Relaxed structures from a DFT study of the etch step (*O)2SiF2 + CF2(g) → (*O)SiF2-CF2-*O (CF2 inserting into the Si-O back bond) on α-quartz SiO2(0001) with 9.7 F per nm²

They can include metastable forms, forms that only their symmetry keeps from distorting, and reference structures, such as a clean host or a free molecule. Many lattices were held, and may come from another functional. Learned potentials proposed many of the starting structures, and made any amorphous part.

A slab (1 C, 16 F, 14 H, 70 O and 35 Si atoms), relaxed in r2SCAN+rVV10 with the first 56 atoms held:
136
Lattice="12.8783 0 0 -6.4392 11.153 0 0 0 25" pbc="T T F"
O 4.898 0.035 6
H 0.004 0.703 6.009
O 0.299 1.628 6
H 8.283 2.296 6.009
O 8.578 3.221 6
H 3.683 3.89 6.009
O 3.978 4.815 6
H -0.916 5.483 6.009
O -0.621 6.408 6
H 7.363 7.076 6.009
O 7.658 8.001 6
H 2.764 8.669 6.009
O 3.058 9.595 6
H -1.836 10.263 6.009
H 6.634 0.006 6.192
H 2.035 1.599 6.192
H 10.314 3.192 6.192
H 5.714 4.786 6.192
H 1.115 6.379 6.192
H -3.484 7.972 6.192
H 4.794 9.565 6.192
O 7.541 0.274 6.441
O 2.942 1.867 6.441
O -1.658 3.46 6.441
O 6.621 5.053 6.441
O 2.022 6.647 6.441
O -2.578 8.24 6.441
O 5.701 9.833 6.441
Si 4.106 0.968 7.098
Si -0.493 2.562 7.098
Si 7.786 4.155 7.098
Si 3.187 5.748 7.098
Si -1.413 7.341 7.098
Si 6.866 8.935 7.098
Si 2.267 10.528 7.098
O 9.677 0.513 7.697
O 5.077 2.107 7.697
O 0.478 3.7 7.697
O 8.757 5.293 7.697
O 4.157 6.887 7.697
O -0.442 8.48 7.697
O -5.042 10.073 7.697
O -0.869 1.538 8.291
O 7.41 3.131 8.291
O 2.81 4.724 8.291
O -1.789 6.317 8.291
O 6.49 7.911 8.291
O 1.891 9.504 8.291
O -2.709 11.097 8.291
Si 10.744 0.739 8.89
Si 6.144 2.333 8.89
Si 1.545 3.926 8.89
Si -3.054 5.519 8.89
Si 5.225 7.113 8.89
Si 0.625 8.706 8.89
Si -3.974 10.299 8.89
O 6.64 0.919 9.489
O 2.038 2.51 9.481
O 10.323 4.107 9.487
O 5.721 5.697 9.481
O 1.124 7.294 9.491
O -3.479 8.884 9.481
O 4.796 10.479 9.487
O 10.047 1.576 10.088
O 5.448 3.167 10.088
O 0.856 4.76 10.091
O 9.119 6.351 10.083
O 4.537 7.951 10.093
O -0.074 9.538 10.087
O -4.678 11.132 10.082
Si 1.705 1.474 10.679
Si 9.998 3.073 10.687
Si 5.397 4.666 10.682
Si 0.803 6.256 10.687
Si -3.812 7.851 10.681
Si 4.497 9.448 10.697
Si -0.132 11.035 10.683
O 4.838 0.141 11.292
O 0.236 1.743 11.285
O 8.532 3.34 11.305
O 3.93 4.935 11.297
O -0.665 6.505 11.302
O 7.607 8.115 11.304
O 3.029 9.708 11.324
O -2.705 8.036 11.843
O 7.399 0.072 11.864
O 2.79 1.678 11.858
O -1.792 3.271 11.867
O 6.485 4.861 11.863
O 1.887 6.458 11.873
O 5.595 9.666 11.86
Si 4.083 0.946 12.477
Si -0.485 2.555 12.482
Si 7.789 4.153 12.488
Si 3.202 5.755 12.485
Si -1.412 7.328 12.474
Si 6.918 8.98 12.496
Si 2.274 10.534 12.489
O 9.67 0.525 13.105
O 5.063 2.086 13.082
O 0.504 3.678 13.091
O 8.761 5.279 13.116
O 4.175 6.891 13.09
O -0.436 8.468 13.08
O -4.96 10.089 13.073
O -0.867 1.546 13.681
O 7.395 3.134 13.678
O 2.821 4.745 13.686
O -1.786 6.33 13.686
O 6.492 7.97 13.689
O 1.878 9.534 13.7
O -2.727 11.092 13.675
Si 10.806 0.656 14.241
Si 6.183 2.244 14.221
Si 1.624 3.837 14.234
Si -2.977 5.416 14.243
Si 5.304 7.055 14.229
Si 0.671 8.634 14.229
Si -3.886 10.171 14.342
F -3.56 8.614 14.51
F 6.743 0.83 14.644
F 10.483 3.999 14.613
F 5.883 5.642 14.625
F 4.911 10.388 14.639
F 2.206 2.433 14.654
F 1.232 7.239 14.689
F -4.868 10.803 15.435
F 10.193 1.288 15.536
F 5.554 2.872 15.512
F 0.989 4.465 15.52
F 4.661 7.657 15.524
F -0.011 9.28 15.495
F 9.305 6.009 15.563
C -2.58 10.312 16.136
F 4.477 0.222 16.5
F -2.49 9.451 17.08

A slab (1 C, 16 F, 14 H, 70 O and 35 Si atoms), relaxed in r2SCAN+rVV10 with the first 56 atoms held:
136
Lattice="12.8783 0 0 -6.4392 11.153 0 0 0 25" pbc="T T F"
O 4.898 0.035 6
H 0.004 0.703 6.009
O 0.299 1.628 6
H 8.283 2.296 6.009
O 8.578 3.221 6
H 3.683 3.89 6.009
O 3.978 4.815 6
H -0.916 5.483 6.009
O -0.621 6.408 6
H 7.363 7.076 6.009
O 7.658 8.001 6
H 2.764 8.669 6.009
O 3.058 9.595 6
H -1.836 10.263 6.009
H 6.634 0.006 6.192
H 2.035 1.599 6.192
H 10.314 3.192 6.192
H 5.714 4.786 6.192
H 1.115 6.379 6.192
H -3.484 7.972 6.192
H 4.794 9.565 6.192
O 7.541 0.274 6.441
O 2.942 1.867 6.441
O -1.658 3.46 6.441
O 6.621 5.053 6.441
O 2.022 6.647 6.441
O -2.578 8.24 6.441
O 5.701 9.833 6.441
Si 4.106 0.968 7.098
Si -0.493 2.562 7.098
Si 7.786 4.155 7.098
Si 3.187 5.748 7.098
Si -1.413 7.341 7.098
Si 6.866 8.935 7.098
Si 2.267 10.528 7.098
O 9.677 0.513 7.697
O 5.077 2.107 7.697
O 0.478 3.7 7.697
O 8.757 5.293 7.697
O 4.157 6.887 7.697
O -0.442 8.48 7.697
O -5.042 10.073 7.697
O -0.869 1.538 8.291
O 7.41 3.131 8.291
O 2.81 4.724 8.291
O -1.789 6.317 8.291
O 6.49 7.911 8.291
O 1.891 9.504 8.291
O -2.709 11.097 8.291
Si 10.744 0.739 8.89
Si 6.144 2.333 8.89
Si 1.545 3.926 8.89
Si -3.054 5.519 8.89
Si 5.225 7.113 8.89
Si 0.625 8.706 8.89
Si -3.974 10.299 8.89
O 6.639 0.92 9.491
O 2.04 2.512 9.484
O 10.32 4.106 9.489
O 5.725 5.701 9.489
O 1.121 7.293 9.488
O -3.475 8.888 9.491
O 4.804 10.48 9.485
O 10.046 1.573 10.088
O 5.445 3.168 10.085
O 0.847 4.762 10.088
O 9.13 6.355 10.088
O 4.523 7.947 10.085
O -0.075 9.54 10.087
O -4.676 11.135 10.084
Si 1.711 1.478 10.682
Si 9.992 3.07 10.687
Si 5.395 4.664 10.685
Si 0.796 6.258 10.687
Si -3.805 7.851 10.687
Si 4.476 9.444 10.683
Si -0.131 11.036 10.687
O 4.841 0.145 11.301
O 0.243 1.745 11.295
O 8.525 3.332 11.301
O 3.928 4.932 11.295
O -0.668 6.528 11.308
O 7.602 8.109 11.293
O 3.007 9.714 11.29
O 7.396 0.074 11.868
O 2.8 1.681 11.859
O -1.798 3.267 11.867
O 6.481 4.853 11.868
O 1.887 6.454 11.864
O -2.719 8.043 11.871
O 5.561 9.636 11.864
Si 4.1 0.964 12.486
Si -0.489 2.559 12.486
Si 7.787 4.145 12.49
Si 3.196 5.748 12.484
Si -1.412 7.339 12.495
Si 6.877 8.937 12.481
Si 2.272 10.525 12.48
O 9.681 0.506 13.093
O 5.084 2.095 13.091
O 0.489 3.691 13.095
O 8.762 5.278 13.101
O 4.172 6.881 13.091
O -0.439 8.47 13.117
O -5.019 10.067 13.069
O -0.869 1.546 13.682
O 7.408 3.13 13.686
O 2.816 4.735 13.681
O -1.792 6.326 13.69
O 6.496 7.928 13.683
O 1.901 9.504 13.674
O -2.729 11.116 13.683
Si 10.808 0.647 14.237
Si 6.204 2.231 14.239
Si 1.615 3.837 14.237
Si -2.994 5.426 14.245
Si 5.297 7.027 14.236
Si 0.713 8.594 14.234
Si -3.935 10.237 14.26
F 6.771 0.814 14.633
F 2.187 2.426 14.636
F 10.457 4.013 14.64
F 5.865 5.612 14.63
F 1.283 7.174 14.606
F 4.933 10.383 14.627
F -3.405 8.814 14.678
F 10.184 1.269 15.529
F 5.581 2.854 15.532
F 0.99 4.463 15.527
F 9.261 6.05 15.536
F 4.666 7.647 15.526
F -4.675 10.885 15.477
F 0.13 9.197 15.559
C -1.964 10.572 16.758
F 5.364 0.211 17.285
F -2.122 9.614 17.627

A slab (1 C, 16 F, 14 H, 70 O and 35 Si atoms), relaxed in r2SCAN+rVV10 with the first 56 atoms held:
136
Lattice="12.8783 0 0 -6.4392 11.153 0 0 0 25" pbc="T T F"
O 4.898 0.035 6
H 0.004 0.703 6.009
O 0.299 1.628 6
H 8.283 2.296 6.009
O 8.578 3.221 6
H 3.683 3.89 6.009
O 3.978 4.815 6
H -0.916 5.483 6.009
O -0.621 6.408 6
H 7.363 7.076 6.009
O 7.658 8.001 6
H 2.764 8.669 6.009
O 3.058 9.595 6
H -1.836 10.263 6.009
H 6.634 0.006 6.192
H 2.035 1.599 6.192
H 10.314 3.192 6.192
H 5.714 4.786 6.192
H 1.115 6.379 6.192
H -3.484 7.972 6.192
H 4.794 9.565 6.192
O 7.541 0.274 6.441
O 2.942 1.867 6.441
O -1.658 3.46 6.441
O 6.621 5.053 6.441
O 2.022 6.647 6.441
O -2.578 8.24 6.441
O 5.701 9.833 6.441
Si 4.106 0.968 7.098
Si -0.493 2.562 7.098
Si 7.786 4.155 7.098
Si 3.187 5.748 7.098
Si -1.413 7.341 7.098
Si 6.866 8.935 7.098
Si 2.267 10.528 7.098
O 9.677 0.513 7.697
O 5.077 2.107 7.697
O 0.478 3.7 7.697
O 8.757 5.293 7.697
O 4.157 6.887 7.697
O -0.442 8.48 7.697
O -5.042 10.073 7.697
O -0.869 1.538 8.291
O 7.41 3.131 8.291
O 2.81 4.724 8.291
O -1.789 6.317 8.291
O 6.49 7.911 8.291
O 1.891 9.504 8.291
O -2.709 11.097 8.291
Si 10.744 0.739 8.89
Si 6.144 2.333 8.89
Si 1.545 3.926 8.89
Si -3.054 5.519 8.89
Si 5.225 7.113 8.89
Si 0.625 8.706 8.89
Si -3.974 10.299 8.89
O 6.635 0.92 9.493
O 2.041 2.513 9.487
O 10.321 4.106 9.487
O 5.725 5.701 9.489
O 1.122 7.293 9.488
O -3.476 8.888 9.49
O 4.805 10.479 9.482
O 10.046 1.573 10.089
O 5.446 3.168 10.086
O 0.847 4.762 10.088
O 9.129 6.354 10.088
O 4.523 7.947 10.085
O -0.075 9.539 10.088
O -4.675 11.135 10.084
Si 1.713 1.478 10.685
Si 9.994 3.071 10.686
Si 5.395 4.664 10.685
Si 0.797 6.258 10.687
Si -3.806 7.851 10.687
Si 4.476 9.445 10.68
Si -0.133 11.035 10.69
O 4.841 0.14 11.31
O 0.245 1.745 11.296
O 8.526 3.336 11.298
O 3.927 4.93 11.295
O -0.668 6.527 11.306
O 7.602 8.11 11.293
O 3.006 9.716 11.285
O 7.396 0.075 11.869
O 2.801 1.677 11.863
O -1.798 3.267 11.867
O 6.48 4.854 11.868
O 1.887 6.456 11.864
O -2.718 8.044 11.869
O 5.56 9.638 11.862
Si 4.099 0.96 12.494
Si -0.488 2.561 12.485
Si 7.789 4.148 12.487
Si 3.197 5.749 12.483
Si -1.411 7.34 12.492
Si 6.877 8.941 12.479
Si 2.273 10.527 12.477
O 9.684 0.507 13.09
O 5.081 2.092 13.099
O 0.489 3.694 13.093
O 8.762 5.28 13.1
O 4.175 6.881 13.087
O -0.438 8.471 13.113
O -5.019 10.076 13.061
O -0.869 1.549 13.683
O 7.411 3.13 13.681
O 2.816 4.739 13.682
O -1.791 6.326 13.688
O 6.496 7.936 13.684
O 1.905 9.504 13.671
O -2.731 11.114 13.695
Si 10.808 0.65 14.235
Si 6.206 2.237 14.24
Si 1.614 3.84 14.236
Si -2.993 5.429 14.245
Si 5.296 7.033 14.234
Si 0.713 8.599 14.231
Si -3.942 10.233 14.262
F 6.772 0.821 14.64
F 2.186 2.429 14.635
F 10.456 4.016 14.642
F 5.867 5.62 14.634
F 1.278 7.181 14.616
F 4.931 10.386 14.63
F -3.431 8.798 14.662
F 10.18 1.274 15.525
F 5.591 2.869 15.531
F 0.99 4.466 15.527
F 9.262 6.056 15.534
F 4.66 7.654 15.521
F 0.125 9.215 15.548
F -4.695 10.88 15.473
C -2.014 10.497 16.729
F 5.204 0.287 17.178
F -1.957 9.554 17.624

A slab (1 C, 16 F, 14 H, 70 O and 35 Si atoms), relaxed in r2SCAN+rVV10 with the first 56 atoms held:
136
Lattice="12.8783 0 0 -6.4392 11.153 0 0 0 25" pbc="T T F"
O 4.898 0.035 6
H 0.004 0.703 6.009
O 0.299 1.628 6
H 8.283 2.296 6.009
O 8.578 3.221 6
H 3.683 3.89 6.009
O 3.978 4.815 6
H -0.916 5.483 6.009
O -0.621 6.408 6
H 7.363 7.076 6.009
O 7.658 8.001 6
H 2.764 8.669 6.009
O 3.058 9.595 6
H -1.836 10.263 6.009
H 6.634 0.006 6.192
H 2.035 1.599 6.192
H 10.314 3.192 6.192
H 5.714 4.786 6.192
H 1.115 6.379 6.192
H -3.484 7.972 6.192
H 4.794 9.565 6.192
O 7.541 0.274 6.441
O 2.942 1.867 6.441
O -1.658 3.46 6.441
O 6.621 5.053 6.441
O 2.022 6.647 6.441
O -2.578 8.24 6.441
O 5.701 9.833 6.441
Si 4.106 0.968 7.098
Si -0.493 2.562 7.098
Si 7.786 4.155 7.098
Si 3.187 5.748 7.098
Si -1.413 7.341 7.098
Si 6.866 8.935 7.098
Si 2.267 10.528 7.098
O 9.677 0.513 7.697
O 5.077 2.107 7.697
O 0.478 3.7 7.697
O 8.757 5.293 7.697
O 4.157 6.887 7.697
O -0.442 8.48 7.697
O -5.042 10.073 7.697
O -0.869 1.538 8.291
O 7.41 3.131 8.291
O 2.81 4.724 8.291
O -1.789 6.317 8.291
O 6.49 7.911 8.291
O 1.891 9.504 8.291
O -2.709 11.097 8.291
Si 10.744 0.739 8.89
Si 6.144 2.333 8.89
Si 1.545 3.926 8.89
Si -3.054 5.519 8.89
Si 5.225 7.113 8.89
Si 0.625 8.706 8.89
Si -3.974 10.299 8.89
O 6.635 0.92 9.493
O 2.042 2.513 9.485
O 10.321 4.106 9.487
O 5.725 5.701 9.489
O 1.122 7.293 9.488
O -3.476 8.888 9.49
O 4.806 10.479 9.483
O 10.046 1.573 10.089
O 5.446 3.169 10.086
O 0.847 4.762 10.088
O 9.129 6.354 10.088
O 4.523 7.947 10.084
O -0.075 9.539 10.088
O -4.674 11.135 10.084
Si 1.713 1.478 10.683
Si 9.994 3.071 10.686
Si 5.396 4.664 10.685
Si 0.797 6.258 10.687
Si -3.806 7.851 10.687
Si 4.476 9.445 10.68
Si -0.133 11.035 10.689
O 4.841 0.14 11.309
O 0.245 1.745 11.294
O 8.527 3.335 11.299
O 3.928 4.93 11.297
O -0.667 6.527 11.306
O 7.601 8.109 11.292
O 3.006 9.717 11.285
O 7.396 0.074 11.869
O 2.801 1.679 11.861
O -1.797 3.267 11.866
O 6.482 4.855 11.868
O 1.888 6.455 11.864
O -2.718 8.044 11.869
O 5.56 9.638 11.862
Si 4.099 0.962 12.492
Si -0.487 2.56 12.484
Si 7.79 4.148 12.489
Si 3.197 5.749 12.485
Si -1.411 7.34 12.491
Si 6.877 8.941 12.479
Si 2.274 10.526 12.477
O 9.683 0.507 13.091
O 5.082 2.093 13.096
O 0.49 3.692 13.092
O 8.763 5.28 13.102
O 4.174 6.882 13.088
O -0.437 8.471 13.112
O -5.019 10.075 13.06
O -0.867 1.547 13.681
O 7.41 3.131 13.683
O 2.815 4.74 13.684
O -1.79 6.327 13.688
O 6.496 7.935 13.684
O 1.906 9.502 13.67
O -2.732 11.117 13.693
Si 10.808 0.65 14.236
Si 6.207 2.234 14.239
Si 1.612 3.842 14.238
Si -2.99 5.426 14.244
Si 5.297 7.033 14.235
Si 0.714 8.597 14.229
Si -3.942 10.234 14.261
F 6.775 0.818 14.635
F 2.185 2.432 14.64
F 10.461 4.012 14.636
F 5.868 5.619 14.633
F 1.278 7.18 14.615
F 4.93 10.387 14.632
F -3.427 8.8 14.661
F 10.183 1.278 15.524
F 5.588 2.86 15.532
F 0.982 4.469 15.525
F 9.268 6.047 15.539
F 4.662 7.653 15.522
F 0.125 9.212 15.547
F -4.698 10.88 15.47
C -2.003 10.494 16.705
F 5.247 0.238 17.187
F -1.982 9.517 17.565

A slab (1 C, 16 F, 14 H, 70 O and 35 Si atoms), relaxed in r2SCAN+rVV10 with the first 56 atoms held:
136
Lattice="12.8783 0 0 -6.4392 11.153 0 0 0 25" pbc="T T F"
O 4.898 0.035 6
H 0.004 0.703 6.009
O 0.299 1.628 6
H 8.283 2.296 6.009
O 8.578 3.221 6
H 3.683 3.89 6.009
O 3.978 4.815 6
H -0.916 5.483 6.009
O -0.621 6.408 6
H 7.363 7.076 6.009
O 7.658 8.001 6
H 2.764 8.669 6.009
O 3.058 9.595 6
H -1.836 10.263 6.009
H 6.634 0.006 6.192
H 2.035 1.599 6.192
H 10.314 3.192 6.192
H 5.714 4.786 6.192
H 1.115 6.379 6.192
H -3.484 7.972 6.192
H 4.794 9.565 6.192
O 7.541 0.274 6.441
O 2.942 1.867 6.441
O -1.658 3.46 6.441
O 6.621 5.053 6.441
O 2.022 6.647 6.441
O -2.578 8.24 6.441
O 5.701 9.833 6.441
Si 4.106 0.968 7.098
Si -0.493 2.562 7.098
Si 7.786 4.155 7.098
Si 3.187 5.748 7.098
Si -1.413 7.341 7.098
Si 6.866 8.935 7.098
Si 2.267 10.528 7.098
O 9.677 0.513 7.697
O 5.077 2.107 7.697
O 0.478 3.7 7.697
O 8.757 5.293 7.697
O 4.157 6.887 7.697
O -0.442 8.48 7.697
O -5.042 10.073 7.697
O -0.869 1.538 8.291
O 7.41 3.131 8.291
O 2.81 4.724 8.291
O -1.789 6.317 8.291
O 6.49 7.911 8.291
O 1.891 9.504 8.291
O -2.709 11.097 8.291
Si 10.744 0.739 8.89
Si 6.144 2.333 8.89
Si 1.545 3.926 8.89
Si -3.054 5.519 8.89
Si 5.225 7.113 8.89
Si 0.625 8.706 8.89
Si -3.974 10.299 8.89
O 6.662 0.921 9.473
O 2.042 2.524 9.524
O 10.311 4.11 9.495
O 5.723 5.703 9.493
O 1.13 7.295 9.486
O -3.441 8.898 9.485
O 4.813 10.487 9.502
O 10.04 1.576 10.083
O 5.44 3.168 10.083
O 0.826 4.756 10.071
O 9.122 6.381 10.081
O 4.514 7.948 10.08
O -0.093 9.536 10.074
O -4.681 11.132 10.083
Si 1.698 1.466 10.703
Si 9.984 3.07 10.689
Si 5.384 4.665 10.686
Si 0.768 6.25 10.664
Si -3.779 7.879 10.694
Si 4.457 9.442 10.685
Si -0.147 11.037 10.656
O 4.812 0.188 11.214
O -0.711 6.511 11.241
O 0.221 1.717 11.302
O 8.515 3.329 11.302
O 3.915 4.944 11.29
O 7.659 8.255 11.311
O 2.978 9.731 11.26
O 7.34 0.051 11.871
O 2.759 1.615 11.919
O -1.801 3.272 11.863
O 6.472 4.855 11.867
O 1.825 6.417 11.872
O -2.706 8.04 11.893
O 5.515 9.593 11.9
Si 4.132 0.968 12.455
Si -0.519 2.526 12.494
Si 7.783 4.153 12.487
Si 3.14 5.72 12.482
Si -1.395 7.308 12.472
Si 6.81 8.871 12.537
Si 2.236 10.523 12.461
O 5.091 2.139 13.024
O 9.605 0.54 13.063
O 0.478 3.62 13.132
O 8.766 5.284 13.087
O 4.048 6.875 13.137
O -0.373 8.407 13.062
O -5.243 10.002 13.377
O 6.463 7.667 13.537
O -1.753 6.266 13.65
O 11.927 1.52 13.67
O 7.402 3.154 13.697
O 2.794 4.679 13.66
O 1.916 9.492 13.659
O -2.502 11.062 13.651
Si 10.714 0.644 14.227
Si 6.182 2.254 14.209
Si -2.982 5.42 14.226
Si 5.228 6.932 14.228
Si 0.726 8.585 14.222
Si 1.616 3.781 14.257
F 6.731 0.829 14.598
F 5.69 5.485 14.641
F 4.772 10.353 14.609
F 2.241 2.397 14.671
F 10.423 4.001 14.657
F 1.299 7.19 14.669
C -4.951 10.17 14.721
F -2.592 8.756 14.843
Si -3.073 10.255 14.899
F 0.882 0.153 15.152
F 10.097 1.279 15.516
F 5.518 2.844 15.495
F 0.999 4.415 15.547
F 9.287 6.103 15.495
F 4.736 7.655 15.522
F 7.407 9.165 15.479
F 0.082 9.252 15.484
F -2.625 10.887 16.257

A slab (1 C, 16 F, 14 H, 70 O and 35 Si atoms), relaxed in r2SCAN+rVV10 with the first 56 atoms held:
136
Lattice="12.8783 0 0 -6.4392 11.153 0 0 0 25" pbc="T T F"
O 4.898 0.035 6
H 0.004 0.703 6.009
O 0.299 1.628 6
H 8.283 2.296 6.009
O 8.578 3.221 6
H 3.683 3.89 6.009
O 3.978 4.815 6
H -0.916 5.483 6.009
O -0.621 6.408 6
H 7.363 7.076 6.009
O 7.658 8.001 6
H 2.764 8.669 6.009
O 3.058 9.595 6
H -1.836 10.263 6.009
H 6.634 0.006 6.192
H 2.035 1.599 6.192
H 10.314 3.192 6.192
H 5.714 4.786 6.192
H 1.115 6.379 6.192
H -3.484 7.972 6.192
H 4.794 9.565 6.192
O 7.541 0.274 6.441
O 2.942 1.867 6.441
O -1.658 3.46 6.441
O 6.621 5.053 6.441
O 2.022 6.647 6.441
O -2.578 8.24 6.441
O 5.701 9.833 6.441
Si 4.106 0.968 7.098
Si -0.493 2.562 7.098
Si 7.786 4.155 7.098
Si 3.187 5.748 7.098
Si -1.413 7.341 7.098
Si 6.866 8.935 7.098
Si 2.267 10.528 7.098
O 9.677 0.513 7.697
O 5.077 2.107 7.697
O 0.478 3.7 7.697
O 8.757 5.293 7.697
O 4.157 6.887 7.697
O -0.442 8.48 7.697
O -5.042 10.073 7.697
O -0.869 1.538 8.291
O 7.41 3.131 8.291
O 2.81 4.724 8.291
O -1.789 6.317 8.291
O 6.49 7.911 8.291
O 1.891 9.504 8.291
O -2.709 11.097 8.291
Si 10.744 0.739 8.89
Si 6.144 2.333 8.89
Si 1.545 3.926 8.89
Si -3.054 5.519 8.89
Si 5.225 7.113 8.89
Si 0.625 8.706 8.89
Si -3.974 10.299 8.89
O 6.68 0.925 9.469
O 2.049 2.526 9.525
O 10.313 4.111 9.499
O 5.725 5.702 9.492
O 1.116 7.294 9.492
O -3.442 8.902 9.494
O 4.81 10.481 9.488
O 10.045 1.574 10.086
O 5.44 3.162 10.085
O 0.825 4.758 10.073
O 9.125 6.383 10.082
O 4.504 7.942 10.074
O -0.088 9.544 10.075
O -4.688 11.135 10.078
Si 1.697 1.468 10.7
Si 9.976 3.068 10.689
Si 5.38 4.66 10.68
Si 0.772 6.25 10.676
Si -3.776 7.879 10.701
Si 4.442 9.439 10.668
Si -0.134 11.046 10.656
O 4.827 0.229 11.198
O 2.961 9.731 11.235
O 0.22 1.74 11.291
O 8.5 3.324 11.285
O 3.905 4.927 11.273
O -0.694 6.509 11.29
O 7.657 8.244 11.319
O 7.346 0.052 11.882
O 2.751 1.601 11.925
O -1.825 3.265 11.88
O 6.454 4.842 11.873
O 1.851 6.425 11.863
O -2.701 8.038 11.898
O 5.494 9.593 11.883
Si 4.104 0.914 12.468
Si -0.522 2.537 12.489
Si 7.758 4.118 12.485
Si 3.155 5.711 12.475
Si -1.399 7.31 12.507
Si 6.805 8.904 12.519
Si 2.239 10.506 12.459
O 9.635 0.5 13.07
O 0.458 3.647 13.128
O 8.732 5.245 13.103
O 4.098 6.846 13.116
O -0.39 8.394 13.143
O 5.013 2.044 13.173
O -5.292 10.055 13.35
O -2.563 10.821 13.484
O 2.801 4.667 13.648
O 6.469 7.745 13.585
O 1.933 9.455 13.64
O 11.957 1.51 13.664
O 7.37 3.082 13.656
O -1.806 6.28 13.68
Si 10.748 0.628 14.225
Si 1.617 3.773 14.239
Si 5.254 6.938 14.23
Si 0.776 8.531 14.245
Si 6.191 2.187 14.268
Si -3.041 5.44 14.256
F 6.782 0.773 14.632
F 2.215 2.362 14.6
F 5.762 5.506 14.639
F 1.367 7.111 14.59
F 4.85 10.351 14.617
F 10.366 4.045 14.753
C -2.967 10.573 14.76
Si -4.845 10.279 14.885
F -2.377 9.388 15.122
F 10.13 1.255 15.515
F 9.197 6.186 15.473
F 4.705 7.629 15.52
F 0.836 0.317 15.565
F 3.971 0.366 15.606
F 5.634 2.825 15.58
F 1.034 4.381 15.555
F 0.259 9.131 15.59
F -5.097 9.008 15.769

A slab (1 C, 16 F, 14 H, 70 O and 35 Si atoms), relaxed in r2SCAN+rVV10 with the first 56 atoms held:
136
Lattice="12.8783 0 0 -6.4392 11.153 0 0 0 25" pbc="T T F"
O 4.898 0.035 6
H 0.004 0.703 6.009
O 0.299 1.628 6
H 8.283 2.296 6.009
O 8.578 3.222 6
H 3.683 3.89 6.009
O 3.978 4.815 6
H -0.916 5.483 6.009
O -0.621 6.408 6
H 7.363 7.076 6.009
O 7.658 8.001 6
H 2.764 8.669 6.009
O 3.058 9.595 6
H -1.836 10.263 6.009
H 6.634 0.006 6.192
H 2.035 1.599 6.192
H 10.314 3.192 6.192
H 5.714 4.786 6.192
H 1.115 6.379 6.192
H -3.484 7.972 6.192
H 4.794 9.565 6.192
O 7.541 0.274 6.441
O 2.942 1.867 6.441
O -1.658 3.46 6.441
O 6.621 5.054 6.441
O 2.022 6.647 6.441
O -2.578 8.24 6.441
O 5.701 9.833 6.441
Si 4.106 0.968 7.098
Si -0.493 2.562 7.098
Si 7.786 4.155 7.098
Si 3.186 5.748 7.098
Si -1.413 7.342 7.098
Si 6.866 8.935 7.098
Si 2.267 10.528 7.098
O 9.677 0.514 7.697
O 5.077 2.107 7.697
O 0.478 3.7 7.697
O 8.757 5.293 7.697
O 4.157 6.887 7.697
O -0.442 8.48 7.697
O -5.042 10.073 7.697
O -0.869 1.538 8.291
O 7.41 3.131 8.291
O 2.81 4.724 8.291
O -1.789 6.317 8.291
O 6.49 7.911 8.291
O 1.891 9.504 8.291
O -2.709 11.097 8.291
Si 10.744 0.739 8.89
Si 6.144 2.333 8.89
Si 1.545 3.926 8.89
Si -3.054 5.519 8.89
Si 5.224 7.113 8.89
Si 0.625 8.706 8.89
Si -3.974 10.299 8.89
O 6.663 0.922 9.473
O 2.041 2.524 9.525
O 10.311 4.109 9.495
O 5.722 5.703 9.492
O 1.127 7.296 9.489
O -3.441 8.899 9.486
O 4.815 10.486 9.501
O 10.043 1.575 10.085
O 5.438 3.168 10.083
O 0.824 4.757 10.071
O 9.125 6.381 10.082
O 4.515 7.947 10.081
O -0.094 9.537 10.073
O -4.681 11.133 10.083
Si 1.698 1.466 10.704
Si 9.985 3.069 10.69
Si 5.383 4.664 10.685
Si 0.767 6.249 10.667
Si -3.779 7.879 10.695
Si 4.46 9.442 10.685
Si -0.147 11.037 10.655
O 4.812 0.189 11.212
O 0.223 1.719 11.307
O 8.514 3.326 11.3
O 3.913 4.943 11.288
O -0.71 6.511 11.252
O 7.658 8.251 11.311
O 2.981 9.734 11.26
O 7.339 0.049 11.872
O 2.761 1.617 11.919
O -1.802 3.274 11.865
O 6.469 4.853 11.867
O 1.826 6.416 11.873
O -2.706 8.043 11.894
O 5.518 9.594 11.9
Si 4.134 0.969 12.454
Si -0.52 2.528 12.497
Si 7.782 4.152 12.484
Si 3.14 5.717 12.482
Si -1.396 7.311 12.479
Si 6.812 8.869 12.537
Si 2.236 10.522 12.46
O 5.095 2.139 13.023
O 9.601 0.541 13.067
O 0.475 3.621 13.14
O 8.766 5.285 13.077
O 4.05 6.871 13.137
O -0.379 8.412 13.073
O -5.235 9.997 13.375
O 6.463 7.667 13.539
O -2.501 11.061 13.647
O 11.922 1.522 13.672
O 7.404 3.156 13.697
O 2.796 4.673 13.658
O -1.762 6.275 13.66
O 1.92 9.486 13.655
Si 10.712 0.643 14.229
Si 6.185 2.254 14.208
Si -2.999 5.437 14.231
Si 5.229 6.93 14.229
Si 0.731 8.582 14.225
Si 1.62 3.775 14.259
F 6.735 0.829 14.597
F 5.693 5.484 14.642
F 4.77 10.35 14.605
F 2.244 2.387 14.664
F 10.4 4.025 14.688
F 1.3 7.182 14.661
C -4.95 10.171 14.719
F -2.57 8.789 14.904
Si -3.074 10.281 14.911
F 0.87 0.149 15.148
F 10.098 1.273 15.521
F 5.521 2.842 15.495
F 9.248 6.141 15.478
F 4.734 7.653 15.522
F 0.106 9.249 15.496
F 7.416 9.163 15.479
F 1.016 4.407 15.555
F -2.649 10.959 16.255
